Monoclinic ScMo2AlIn3 from first principles

This crystal was built from ScMo2Al4 (I4/mmm; itself a constructed crystal) by replacing 75% of the Al by In in an ordered pattern, then rearranging the In and Al atoms into a pattern of space group Cm.

How was it computed?
The geometry is from r2SCAN (our DFT code, 500 eV cutoff) under symmetry constraints. Single-point runs followed with the hybrid HSE06 (our DFT code). Values from PBEsol (our DFT code) follow a separate relaxation.

Computing times, on virtual CPUs of a shared AMD EPYC server
Method | k-points | One run
r2SCAN (our DFT code) | 7×7×4 | 3.2 min on 1 CPU
r2SCAN (GPAW) | 7×7×4 | not given
PBEsol (our DFT code) | 7×7×4 | 2.1 min on 1 CPU
r2SCAN+D3(BJ) (our DFT code) | 7×7×4 | 1.9 min on 4 CPUs
r2SCAN-L (VASP) | 7×7×4 | not given
HSE06 (our DFT code) | 7×7×4 | 84 s on 12 CPUs
One run is the wall time to compute the 14-atom cell from scratch, at fixed geometry with those k-points, plus any analysis of its bands, orbitals and charges, which differs between methods.

HSE06 tends to make a metal's bands too wide and its moments too large, so a GGA is often nearer to measurement. The density of states is a broadened average over interpolated bands, and can be 20% or more from the value at the Fermi level itself. The k-mesh alone can make changes of about 3% in the density of states, so its trend here is hardly resolved.

Where are the atoms?
data_ScMo2AlIn3
_symmetry_space_group_name_H-M 'Cm'
_symmetry_Int_Tables_number 8
_cell_length_a 9.856
_cell_length_b 5.548
_cell_length_c 9.834
_cell_angle_alpha 90
_cell_angle_beta 90.09
_cell_angle_gamma 90
loop_
_atom_site_label
_atom_site_fract_x
_atom_site_fract_y
_atom_site_fract_z
In1 0.9885 0 0.2938
In2 0.498 0 0.8022
In3 0.498 0 0.193
Al1 0.99 0 0.7055
In4 0.7137 0 0.0004
In5 0.1825 0 0.504
Al2 0.2973 0 0.9999
In6 0.7922 0 0.5041
Sc1 0.01 0 0.9937
Sc2 0.4865 0 0.5006
Mo1 0.2444 0.2346 0.2466
Mo2 0.2454 0.2371 0.7548

What does the calculation predict?
Formation energy (eV/atom): r2SCAN gives −0.077, PBEsol gives −0.044
Volume per atom (Å³): r2SCAN gives 19.20, PBEsol gives 18.82
Bulk modulus (GPa): PBEsol gives 124
Density of states within 0.4 eV of E_F (states/eV per atom): r2SCAN gives 0.52, HSE06 gives 0.41, PBEsol gives 0.56

It has no band gap in r2SCAN. It has none in HSE06 either.

What is known of its stability?
At 0 K, PBEsol finds no imaginary vibration at the zone centre. In r2SCAN another ordering, of space group Cmmm, lies 13 meV/atom lower.